Relaxed structures from a DFT study of an O vacancy in amorphous InGaZnO4 (cooled at 3 K/ps)

They can include metastable forms and reference structures, such as a clean host or a free molecule. Learned potentials proposed many of the starting structures, and made any amorphous part.

A periodic cell (Ga24In24O95Zn24, charge +2), relaxed in r2SCAN:
167
Lattice="12.8984 0 0 0 12.8984 0 0 0 12.8984" pbc="T T T"
Zn 5.828 8.309 0.145
O 9.695 11.93 0.146
O 1.539 2.977 0.247
Ga 7.873 12.197 0.291
O 11.538 1.292 0.374
O 4.656 2.308 0.378
O 12.704 7.116 0.397
Zn 8.056 6.286 0.473
O 5.831 12.194 0.519
O 11.609 4.013 0.572
O 7.556 4.207 0.593
Ga 10.946 7.639 0.829
O 7.795 1.066 0.901
Zn 5.729 5.069 1.063
O 9.792 6.293 1.095
O 4.833 9.561 1.202
O 7.665 10.636 1.432
Ga 0.941 12.118 1.374
O 6.484 6.923 1.485
In 12.866 2.413 1.564
Zn 10.668 12.881 1.558
In 5.737 1.077 1.712
In 3.119 3.126 1.702
O 2.64 7.683 1.716
O 12.107 11.556 1.71
O 1.017 5.131 1.894
In 8.454 2.696 1.96
O 4.12 4.891 1.955
Ga 5.942 10.648 2.12
O 2.405 11.313 2.117
Zn 10.838 4.945 2.155
O 10.709 8.834 2.224
Zn 3.111 9.514 2.173
O 0.958 0.777 2.403
In 0.684 7.214 2.417
Zn 9.008 9.761 2.366
O 4 1.544 2.906
Zn 3.497 6.386 2.98
O 10.07 1.192 3.114
O 11.717 6.44 3.144
O 5.451 12.185 3.112
Zn 3.359 12.61 3.083
O 12.167 3.457 3.249
O 9.514 3.901 3.206
O 6.965 1.964 3.274
O 0.537 9.107 3.27
In 11.779 10.348 3.338
In 6.763 7.514 3.458
O 1.988 3.19 3.558
Ga 0.781 4.564 3.694
O 8.732 8.301 3.811
O 6.185 9.55 3.765
O 9.793 11.083 3.772
Ga 10.493 7.516 3.982
O 1.78 6.211 4.084
Zn 0.744 0.292 4.245
Ga 10.989 2.451 4.245
O 3.229 9.418 4.162
O 7.093 5.624 4.337
O 4.81 6.98 4.298
Zn 9.068 12.867 4.25
Ga 6.305 2.57 4.835
O 4.882 3.725 4.84
In 3.308 2.27 4.858
O 12.82 11.45 4.899
Ga 5.939 12.315 4.882
O 2.611 0.153 4.969
Ga 4.807 9.437 5.015
In 1.41 9.683 5.034
In 8.769 4.715 5.055
Ga 5.415 5.471 5.171
O 11.088 8.947 5.151
O 12.355 1.412 5.254
O 7.661 11.851 5.293
O 10.122 6.303 5.417
In 9.048 9.87 5.385
O 5.447 1.082 5.664
O 10.425 3.437 5.734
O 0.264 4.772 5.697
O 4.776 11.233 5.747
Ga 1.446 6.267 5.891
O 7.572 3.171 5.991
O 9.637 0.631 6.095
In 11.515 12.503 6.229
O 0.719 7.958 6.251
Zn 0.507 2.766 6.374
Zn 11.358 5.071 6.411
Ga 3.256 12.047 6.415
O 2.406 2.767 6.646
O 8.009 8.608 6.65
O 5.138 8.763 6.67
O 2.957 5.934 6.807
Ga 11.956 8.637 6.785
O 2.141 10.627 6.772
Zn 9.283 2.349 6.873
O 5.625 5.6 6.983
Zn 9.056 7.074 7.003
O 10.09 10.963 6.988
In 8.291 12.289 7.312
O 8.612 5.295 7.463
Ga 5.265 1.182 7.629
In 4.372 7.15 7.745
O 10.745 7.756 7.812
Ga 6.624 9.097 7.759
O 3.769 0.133 7.872
In 6.832 4.144 7.883
O 5.085 2.957 8.05
In 3.309 4.106 7.998
O 12.477 2.573 8.087
O 12.622 9.752 8.129
O 6.891 0.673 8.237
O 12.195 12.519 8.156
Ga 1.559 9.878 8.353
O 7.161 10.728 8.371
O 11.373 5.082 8.474
O 8.634 2.82 8.573
O 1.448 4.809 8.769
O 2.688 8.374 8.846
O 5.918 7.955 9.022
In 10.991 10.991 9.043
Ga 12.77 4.031 9.149
Ga 12.561 1.081 9.163
Ga 11.329 6.826 9.263
O 9.172 12.46 9.282
In 9.297 4.669 9.434
O 3.979 5.768 9.454
Zn 2.848 12.863 9.615
In 1.925 6.572 9.743
O 2.263 10.929 9.735
O 1.295 1.034 10
In 8.078 1.328 9.971
O 7.209 4.92 9.958
Ga 7.981 11.095 9.976
O 12.877 7.25 10.07
O 9.883 6.487 10.313
O 9.346 9.926 10.338
O 11.329 1.217 10.526
In 5.996 6.604 10.589
In 3.659 9.358 10.558
O 3.375 3.043 10.673
O 4.296 0.288 10.927
O 5.38 10.332 10.909
O 11.989 11.075 10.921
O 6.487 2.265 11.019
O 12.74 3.784 10.976
Zn 9.119 8.094 11.089
O 9.06 3.252 11.167
Zn 1.619 2.384 11.297
Zn 3.741 4.811 11.304
Zn 1.075 10.847 11.348
O 7.345 12.271 11.268
Ga 4.691 2.015 11.454
Ga 7.171 3.869 11.639
Ga 5.442 11.956 11.63
O 4.442 7.718 11.695
Zn 12.809 8.303 11.7
O 1.775 9.012 11.734
Zn 12.157 0.015 11.829
O 2.136 5.879 11.768
In 10.97 2.809 11.862
O 7.441 7.537 11.908
O 5.548 4.989 11.976
Zn 10.466 10.519 12.082
O 10.819 8.628 12.164
O 1.026 12.376 12.478
In 0.469 5.024 12.779
Zn 2.793 7.488 12.754

A periodic cell (Ga24In24O95Zn24, charge +2), relaxed in HSE06:
167
Lattice="12.8984 0 0 0 12.8984 0 0 0 12.8984" pbc="T T T"
Zn 5.809 8.309 0.14
O 9.696 11.915 0.167
O 1.542 2.976 0.27
Ga 7.877 12.186 0.302
O 11.522 1.314 0.382
O 4.686 2.292 0.399
O 12.704 7.118 0.4
Zn 8.053 6.294 0.468
O 5.827 12.187 0.539
O 11.627 4.016 0.554
O 7.552 4.212 0.564
Ga 10.952 7.653 0.836
O 7.802 1.046 0.933
Zn 5.718 5.083 1.034
O 9.797 6.311 1.059
O 4.835 9.561 1.222
Ga 0.932 12.123 1.397
O 6.486 6.927 1.485
O 7.661 10.64 1.45
In 12.863 2.415 1.559
Zn 10.668 12.892 1.565
In 5.741 1.059 1.727
In 3.135 3.108 1.69
O 2.617 7.688 1.714
O 12.104 11.569 1.754
In 8.418 2.713 1.935
O 4.104 4.883 1.919
O 0.987 5.151 1.896
Zn 10.833 4.956 2.12
Ga 5.943 10.651 2.128
O 2.39 11.314 2.138
O 10.702 8.849 2.224
Zn 3.11 9.513 2.185
O 0.933 0.784 2.417
In 0.669 7.22 2.423
Zn 9.002 9.77 2.396
O 3.994 1.532 2.901
Zn 3.479 6.371 2.959
O 9.477 3.934 3.13
O 11.694 6.461 3.122
O 5.457 12.181 3.132
Zn 3.366 12.596 3.102
O 10.086 1.184 3.154
O 12.167 3.44 3.248
O 6.943 2.001 3.253
O 0.522 9.101 3.294
In 11.774 10.341 3.35
O 1.998 3.202 3.533
In 6.748 7.52 3.454
Ga 0.778 4.558 3.682
O 8.721 8.301 3.818
O 6.173 9.542 3.771
O 9.797 11.068 3.808
Ga 10.476 7.517 3.982
O 1.765 6.204 4.077
O 3.228 9.429 4.18
Zn 0.742 0.273 4.255
Ga 11.037 2.406 4.26
O 4.803 6.958 4.272
Zn 9.09 12.855 4.283
O 7.099 5.659 4.364
In 3.305 2.277 4.825
Ga 6.297 2.573 4.828
O 4.88 3.725 4.817
O 12.804 11.441 4.919
Ga 5.946 12.313 4.9
O 2.613 0.16 4.978
In 8.775 4.698 4.981
Ga 4.806 9.452 5.025
In 1.412 9.689 5.037
Ga 5.416 5.468 5.153
O 11.077 8.935 5.161
O 12.373 1.4 5.283
O 7.662 11.853 5.317
O 10.103 6.277 5.391
In 9.067 9.862 5.406
O 5.46 1.085 5.661
O 10.409 3.426 5.692
O 0.256 4.78 5.692
O 4.772 11.24 5.756
Ga 1.429 6.282 5.874
O 7.568 3.199 5.961
O 9.645 0.618 6.129
O 0.719 7.975 6.233
In 11.52 12.499 6.254
Zn 0.535 2.776 6.39
Zn 11.339 5.051 6.402
Ga 3.254 12.055 6.422
O 2.439 2.803 6.609
O 8.035 8.618 6.669
O 5.158 8.761 6.668
Zn 9.258 2.361 6.848
O 2.915 5.995 6.835
Ga 11.963 8.637 6.784
O 2.136 10.635 6.774
O 5.556 5.564 6.974
Zn 9.064 7.059 6.982
O 10.094 10.966 7.013
In 8.292 12.279 7.326
O 8.604 5.297 7.476
Ga 5.261 1.198 7.619
In 4.377 7.166 7.747
O 10.781 7.702 7.778
Ga 6.64 9.094 7.764
O 3.77 0.148 7.868
In 3.344 4.152 7.932
In 6.834 4.166 7.864
O 5.094 2.971 8.04
O 12.519 2.558 8.097
O 12.622 9.747 8.131
O 6.882 0.666 8.22
O 12.187 12.521 8.173
Ga 1.56 9.881 8.353
O 7.176 10.719 8.392
O 11.38 5.047 8.479
O 8.612 2.831 8.556
O 1.48 4.773 8.777
O 2.681 8.377 8.861
O 5.951 7.917 8.996
In 11.004 10.989 9.048
Ga 12.584 1.074 9.178
Ga 12.792 4.019 9.153
Ga 11.341 6.795 9.245
O 9.152 12.492 9.296
In 9.285 4.675 9.426
O 3.975 5.776 9.436
Zn 2.874 12.86 9.629
In 1.928 6.551 9.716
O 2.249 10.929 9.737
In 8.055 1.346 9.927
O 7.203 4.924 9.948
O 1.31 1.021 10.018
O 12.887 7.228 10.046
Ga 8.007 11.104 9.984
O 9.887 6.49 10.282
O 9.374 9.937 10.319
O 11.356 1.236 10.534
In 6.005 6.615 10.591
In 3.606 9.35 10.587
O 3.402 3.026 10.729
O 4.323 0.279 10.946
O 5.311 10.314 10.937
O 11.983 11.094 10.917
O 6.514 2.256 11.029
O 12.76 3.783 10.979
O 9.088 3.286 11.147
Zn 9.138 8.091 11.082
Zn 1.635 2.394 11.301
Zn 3.746 4.817 11.274
Zn 1.062 10.868 11.348
O 7.335 12.212 11.3
Ga 4.718 1.999 11.481
Ga 7.18 3.88 11.616
O 2.124 5.878 11.749
O 4.428 7.707 11.692
Zn 12.806 8.267 11.685
O 1.753 9.025 11.744
Ga 5.439 11.927 11.655
Zn 12.15 0.03 11.846
In 10.982 2.824 11.851
O 7.444 7.545 11.894
O 5.554 4.998 11.952
Zn 10.474 10.521 12.076
O 10.824 8.629 12.165
O 1.006 12.372 12.506
In 0.481 5.023 12.786
Zn 2.768 7.479 12.75

A periodic cell (Ga24In24O95Zn24, charge +2), relaxed in r2SCAN:
167
Lattice="12.8984 0 0 0 12.8984 0 0 0 12.8984" pbc="T T T"
O 9.7 11.935 0.138
O 1.48 2.911 0.238
Zn 3.262 6.655 0.212
Ga 7.869 12.174 0.299
O 11.396 1.353 0.4
O 4.704 2.312 0.407
Zn 8.022 6.361 0.444
O 12.659 7.096 0.361
O 11.561 4.024 0.627
O 7.532 4.204 0.576
O 5.816 12.177 0.584
Ga 10.92 7.649 0.791
O 7.802 1.047 0.909
Zn 5.744 5.079 0.996
O 9.745 6.329 1.096
O 4.851 9.531 1.276
Ga 0.941 12.22 1.322
O 6.441 6.939 1.437
O 7.665 10.629 1.443
In 12.795 2.431 1.564
In 3.104 3.174 1.633
O 3.938 5.125 1.583
O 12.126 11.583 1.631
Zn 10.637 12.881 1.591
In 5.749 1.068 1.745
O 2.637 7.677 1.694
O 0.995 5.143 1.838
In 8.468 2.7 1.941
O 2.413 11.369 1.987
Zn 3.053 9.533 2.074
Zn 10.801 4.991 2.168
O 10.736 8.86 2.189
Ga 5.944 10.655 2.152
In 0.67 7.242 2.337
Zn 9.034 9.768 2.343
O 0.903 0.819 2.433
O 3.969 1.552 2.862
Zn 3.47 6.448 3.027
O 10.076 1.219 3.131
O 11.723 6.465 3.135
O 5.434 12.192 3.145
Zn 3.361 12.587 3.067
O 9.487 3.933 3.199
O 0.562 9.134 3.231
O 6.995 1.952 3.278
O 12.178 3.471 3.278
In 11.808 10.38 3.285
In 6.758 7.549 3.395
O 2.061 3.294 3.499
Ga 0.778 4.599 3.652
O 9.816 11.123 3.736
O 8.745 8.32 3.78
O 6.216 9.568 3.801
Ga 10.508 7.548 3.977
O 1.755 6.247 4.057
O 3.243 9.519 4.112
Zn 9.06 12.894 4.249
Zn 0.743 0.299 4.262
Ga 11.004 2.463 4.265
O 4.806 6.992 4.277
O 7.106 5.703 4.362
O 4.896 3.768 4.695
In 3.317 2.274 4.789
Ga 6.312 2.602 4.81
O 2.621 0.137 4.948
O 12.818 11.459 4.889
Ga 5.943 12.336 4.902
Ga 4.803 9.463 5.011
In 1.42 9.701 5.014
In 8.775 4.763 5.056
O 11.086 8.989 5.138
Ga 5.43 5.497 5.152
O 12.36 1.426 5.274
In 9.042 9.899 5.344
O 7.668 11.863 5.289
O 10.139 6.344 5.417
O 5.443 1.122 5.639
O 10.419 3.469 5.727
O 0.271 4.792 5.672
O 4.807 11.243 5.783
Ga 1.396 6.319 5.859
O 7.553 3.224 5.978
O 9.625 0.645 6.094
O 0.691 8.009 6.216
In 11.503 12.516 6.222
Zn 0.513 2.799 6.386
Zn 11.374 5.102 6.387
Ga 3.261 12.038 6.408
O 2.425 2.811 6.559
O 8.02 8.652 6.636
O 5.133 8.761 6.662
Zn 9.263 2.369 6.836
Ga 11.946 8.694 6.785
O 2.168 10.602 6.782
O 2.851 6.056 6.871
O 5.459 5.534 6.975
Zn 9.089 7.131 7.011
O 10.077 10.979 6.985
In 8.288 12.284 7.317
O 8.564 5.362 7.436
Ga 5.278 1.218 7.601
O 3.794 0.158 7.835
In 4.337 7.203 7.79
O 10.759 7.817 7.841
Ga 6.628 9.094 7.753
In 3.334 4.175 7.863
In 6.812 4.19 7.875
O 5.077 2.976 8.049
O 12.493 2.591 8.093
O 12.648 9.784 8.139
O 6.914 0.717 8.195
O 12.14 12.553 8.157
O 11.397 5.142 8.402
Ga 1.597 9.869 8.389
O 7.132 10.732 8.407
O 8.652 2.883 8.529
O 1.495 4.711 8.834
O 5.991 7.873 8.973
O 2.675 8.356 8.979
In 11.011 10.984 9.034
Ga 12.563 1.098 9.172
Ga 12.748 4.053 9.161
Ga 11.377 6.848 9.27
O 9.149 12.506 9.31
In 9.3 4.72 9.396
O 3.994 5.707 9.447
Zn 2.923 12.838 9.562
O 2.281 10.948 9.742
In 1.937 6.494 9.781
O 1.31 0.931 9.943
In 8.126 1.396 9.916
O 7.202 4.918 9.937
Ga 8.03 11.097 9.973
O 0.023 7.283 10.09
O 9.899 6.506 10.283
O 9.405 9.928 10.271
O 11.325 1.344 10.514
In 5.935 6.567 10.585
O 3.342 2.751 10.79
O 12.401 4.108 10.948
In 3.382 9.275 10.897
O 11.93 11.221 10.942
O 4.317 0.132 10.988
O 6.517 2.195 11.017
Zn 9.108 8.101 11.038
O 9.003 3.26 11.131
Zn 3.709 4.559 11.153
O 5.221 10.065 11.267
Zn 1.013 11.157 11.28
O 7.283 12.07 11.331
Ga 4.762 1.862 11.505
Zn 1.738 1.799 11.578
Ga 7.149 3.846 11.611
Zn 12.863 8.351 11.737
Ga 5.413 11.775 11.726
O 2.166 5.707 11.762
O 4.368 7.555 11.769
Zn 11.928 0.081 11.877
In 10.9 2.907 11.869
O 5.502 4.897 11.91
O 7.411 7.573 11.851
O 1.554 9.386 11.906
O 10.797 8.633 12.13
Zn 10.464 10.505 12.091
O 0.993 12.735 12.449
In 0.4 5.012 12.717
Zn 5.807 8.492 12.871

A periodic cell (Ga24In24O95Zn24, charge +2), relaxed in HSE06:
167
Lattice="12.8984 0 0 0 12.8984 0 0 0 12.8984" pbc="T T T"
Zn 3.235 6.658 0.206
O 9.705 11.929 0.159
O 1.487 2.904 0.255
Ga 7.878 12.168 0.318
O 11.392 1.372 0.402
O 4.719 2.3 0.416
Zn 8.016 6.377 0.432
O 12.655 7.106 0.367
O 7.527 4.216 0.535
O 11.572 4.024 0.607
O 5.808 12.177 0.608
Ga 10.923 7.673 0.799
O 7.805 1.036 0.936
Zn 5.732 5.101 0.965
O 9.747 6.354 1.055
O 4.857 9.534 1.297
Ga 0.935 12.224 1.347
O 6.445 6.94 1.44
O 7.667 10.646 1.475
Zn 10.643 0.001 1.597
In 12.794 2.436 1.555
In 3.115 3.162 1.621
O 3.925 5.113 1.561
O 2.616 7.677 1.697
O 12.126 11.595 1.676
In 5.746 1.059 1.753
O 0.966 5.156 1.834
In 8.421 2.729 1.909
O 2.4 11.37 2.015
Zn 10.787 5.006 2.125
Zn 3.062 9.529 2.09
O 10.727 8.876 2.196
Ga 5.947 10.661 2.166
In 0.655 7.244 2.343
O 0.88 0.827 2.445
Zn 9.024 9.778 2.387
O 3.962 1.549 2.857
Zn 3.451 6.431 3.015
O 9.44 3.976 3.113
O 11.698 6.479 3.113
Zn 3.371 12.579 3.085
O 10.096 1.205 3.174
O 6.956 2.013 3.244
O 5.443 12.194 3.166
O 12.179 3.45 3.276
O 0.543 9.121 3.26
In 11.804 10.373 3.299
In 6.745 7.551 3.393
O 2.073 3.31 3.477
Ga 0.77 4.591 3.638
O 8.736 8.319 3.798
O 6.204 9.559 3.807
O 9.825 11.099 3.786
Ga 10.495 7.547 3.98
O 1.735 6.235 4.051
O 3.238 9.518 4.134
Zn 0.744 0.278 4.27
Ga 11.059 2.409 4.284
O 4.8 6.975 4.253
Zn 9.09 12.874 4.287
O 7.107 5.729 4.379
O 4.888 3.774 4.701
In 3.31 2.288 4.764
Ga 6.3 2.612 4.8
O 12.805 11.448 4.909
Ga 5.953 12.334 4.92
O 2.624 0.149 4.955
In 8.779 4.747 4.976
Ga 4.802 9.472 5.02
In 1.42 9.697 5.02
Ga 5.43 5.502 5.145
O 11.08 8.968 5.157
O 12.382 1.409 5.307
O 7.671 11.866 5.317
O 10.12 6.316 5.394
In 9.065 9.885 5.38
O 5.458 1.127 5.632
O 10.403 3.455 5.675
O 0.263 4.792 5.671
Ga 1.393 6.313 5.85
O 4.801 11.249 5.785
O 7.551 3.251 5.942
O 9.639 0.63 6.131
O 0.702 8.008 6.209
In 11.511 12.507 6.25
Zn 0.542 2.806 6.406
Zn 11.352 5.078 6.38
Ga 3.26 12.046 6.41
O 2.454 2.831 6.538
O 8.036 8.66 6.664
O 5.14 8.762 6.665
Zn 9.238 2.381 6.802
Ga 11.962 8.677 6.789
O 2.162 10.612 6.78
O 2.848 6.071 6.865
O 5.448 5.542 6.966
Zn 9.092 7.115 6.991
O 10.081 10.982 7.015
In 8.289 12.279 7.336
O 8.564 5.362 7.45
Ga 5.278 1.237 7.585
O 3.802 0.169 7.828
In 3.35 4.198 7.834
In 6.816 4.215 7.849
In 4.335 7.209 7.784
O 10.788 7.769 7.817
Ga 6.63 9.094 7.762
O 5.088 2.996 8.026
O 12.543 2.577 8.113
O 12.653 9.775 8.139
O 6.907 0.719 8.177
O 12.137 12.549 8.176
O 11.396 5.107 8.405
Ga 1.602 9.87 8.385
O 7.144 10.725 8.425
O 8.633 2.899 8.503
O 1.506 4.708 8.82
O 5.976 7.87 8.971
O 2.666 8.35 8.977
In 11.027 10.974 9.04
Ga 12.594 1.085 9.186
Ga 12.764 4.048 9.167
Ga 11.382 6.815 9.258
O 9.117 12.539 9.332
In 9.284 4.726 9.386
O 3.982 5.713 9.429
Zn 2.957 12.825 9.568
O 2.288 10.94 9.737
In 1.934 6.484 9.768
In 8.11 1.431 9.872
O 7.194 4.923 9.926
O 1.33 0.898 9.964
Ga 8.041 11.107 9.985
O 0.023 7.258 10.076
O 9.898 6.505 10.261
O 9.425 9.944 10.255
O 11.367 1.358 10.525
In 5.934 6.575 10.583
O 3.363 2.739 10.816
In 3.361 9.26 10.889
O 11.931 11.234 10.936
O 4.345 0.126 11.002
O 6.536 2.193 11.019
O 12.421 4.11 10.951
Zn 9.123 8.101 11.032
O 9.024 3.275 11.102
Zn 3.705 4.56 11.13
O 5.17 10.058 11.301
Zn 1.015 11.162 11.277
O 7.277 11.995 11.378
Ga 4.784 1.854 11.518
Zn 1.759 1.793 11.588
Ga 7.151 3.858 11.585
O 2.151 5.705 11.748
Zn 12.854 8.33 11.723
O 4.354 7.547 11.76
O 7.405 7.582 11.832
Ga 5.411 11.757 11.757
Zn 11.94 0.092 11.889
In 10.911 2.916 11.854
O 5.498 4.903 11.885
O 1.541 9.379 11.876
O 10.793 8.643 12.133
Zn 10.47 10.519 12.08
O 0.988 12.718 12.475
In 0.398 5.02 12.719
Zn 5.78 8.508 12.853

A periodic cell (Ga24In24O95Zn24, charge +2), relaxed in r2SCAN:
167
Lattice="12.8984 0 0 0 12.8984 0 0 0 12.8984" pbc="T T T"
Zn 5.786 8.121 0.175
O 9.79 11.944 0.151
O 1.484 3.255 0.348
Ga 7.958 12.214 0.308
O 11.476 1.367 0.365
O 7.79 4.215 0.433
Zn 7.993 6.237 0.389
O 4.682 2.152 0.454
O 11.646 4.137 0.527
O 12.667 7.032 0.526
O 5.884 12.195 0.555
Ga 10.885 7.671 0.877
O 7.894 1.007 1.089
O 4.828 9.485 1.143
O 9.682 6.39 1.192
Zn 5.92 4.69 1.396
O 7.697 10.602 1.355
Ga 0.98 12.178 1.369
In 12.821 2.447 1.508
O 3.918 4.837 1.456
O 6.421 6.731 1.515
Zn 10.64 0.045 1.615
In 3.139 2.889 1.731
O 2.551 7.688 1.682
O 12.154 11.738 1.847
In 5.868 1.063 1.868
In 8.48 2.788 1.922
Ga 5.943 10.645 1.999
Zn 10.797 5.039 2.12
O 2.421 11.328 2.083
O 10.755 8.91 2.242
Zn 3.149 9.521 2.195
O 1.082 0.911 2.329
Zn 9.005 9.806 2.407
In 0.61 7.432 2.485
O 6.533 3.131 2.661
Zn 3.531 6.293 2.71
O 4.065 1.48 3.002
O 10.147 1.289 3.097
O 11.727 6.502 3.132
O 5.363 12.05 3.099
O 12.243 3.582 3.196
O 9.594 3.931 3.225
Zn 3.416 12.52 3.163
O 0.562 9.293 3.29
In 6.734 7.521 3.418
In 11.742 10.459 3.395
O 2.087 3.265 3.571
O 6.185 9.523 3.66
O 1.628 6.094 3.841
O 8.739 8.349 3.821
O 9.756 11.183 3.762
O 7.169 0.924 3.913
Ga 0.776 4.414 4.015
Ga 10.491 7.579 4.004
O 4.727 6.817 4.087
Zn 8.929 0.071 4.206
Zn 0.745 0.365 4.176
Ga 10.98 2.563 4.197
O 3.261 9.482 4.171
O 7.126 5.765 4.44
Ga 6.381 2.568 4.536
O 4.908 3.721 4.805
Ga 6.085 12.493 4.814
In 3.407 2.239 4.926
O 12.832 11.549 4.927
O 2.562 0.158 4.98
Ga 4.877 9.664 4.961
In 1.457 9.876 5.05
In 8.78 4.777 5.06
Ga 5.398 5.454 5.113
O 12.376 1.498 5.205
O 11.091 9.015 5.163
O 10.177 6.337 5.41
In 9.018 9.928 5.402
O 7.613 11.589 5.465
O 5.305 1.193 5.691
O 10.441 3.467 5.74
Ga 1.44 6.399 5.744
O 4.844 11.385 5.707
O 7.548 3.202 5.841
O 0.289 4.849 5.791
O 9.594 0.608 6.074
O 0.737 8.062 6.104
In 11.491 12.58 6.232
Zn 0.552 2.628 6.444
Ga 3.319 12.127 6.428
Zn 11.344 5.087 6.455
O 5.222 8.767 6.522
O 2.415 2.849 6.63
O 2.956 6.005 6.599
O 8.1 8.61 6.739
Zn 9.181 2.338 6.761
Ga 12.001 8.731 6.791
O 2.229 10.682 6.825
O 5.561 5.61 6.943
Zn 9.155 7.094 7.024
O 10.175 10.964 7.016
In 8.261 12.258 7.346
O 8.614 5.312 7.397
Ga 5.26 1.259 7.601
In 4.321 7.228 7.6
Ga 6.635 9.122 7.694
In 6.814 4.143 7.786
O 10.894 7.71 7.812
O 3.765 0.201 7.904
In 3.363 4.25 7.903
O 12.537 2.575 8.126
O 5.057 3.015 8.118
O 6.863 0.691 8.231
O 12.705 9.758 8.185
O 12.242 12.576 8.151
Ga 1.634 9.929 8.409
O 7.108 10.735 8.357
O 8.564 2.833 8.48
O 11.384 5.06 8.483
O 1.531 4.888 8.792
O 2.717 8.393 8.818
In 10.951 11.104 9.043
Ga 12.855 4.083 9.093
O 5.726 8.165 9.051
Ga 12.628 1.091 9.223
O 4.033 5.894 9.307
Ga 11.376 6.795 9.308
O 9.119 12.401 9.295
In 9.277 4.666 9.354
Zn 2.895 12.896 9.647
O 2.483 10.906 9.792
In 8.073 1.334 9.934
O 7.18 4.948 9.88
In 2.076 6.594 9.879
O 1.372 1.109 10.044
Ga 7.735 11.038 10.066
O 9.842 6.5 10.249
In 4.172 9.399 10.18
O 12.876 6.916 10.325
O 11.348 1.19 10.535
In 5.807 6.492 10.521
O 9.145 9.913 10.462
O 5.766 10.538 10.798
O 4.327 0.359 10.95
O 12.76 3.756 10.921
O 11.942 11.04 10.897
O 6.5 2.299 11.028
O 9.1 3.246 11.037
O 3.391 3.259 11.043
Zn 8.985 8.052 11.042
Zn 1.65 2.5 11.326
O 7.435 12.461 11.319
Zn 1.152 10.867 11.359
Ga 4.717 2.093 11.506
Ga 7.175 3.926 11.565
O 4.379 7.855 11.604
Zn 12.678 8.324 11.714
O 1.528 9.03 11.74
Ga 5.541 12.12 11.662
In 10.958 2.822 11.811
O 2.174 5.976 11.914
O 7.318 7.456 11.851
Zn 12.012 12.834 11.883
Zn 10.362 10.471 12.015
O 5.624 5.002 12.063
O 10.773 8.572 12.167
Zn 3.709 4.778 12.273
In 0.336 5.162 12.478
O 0.943 12.397 12.465
Zn 2.712 7.805 12.678
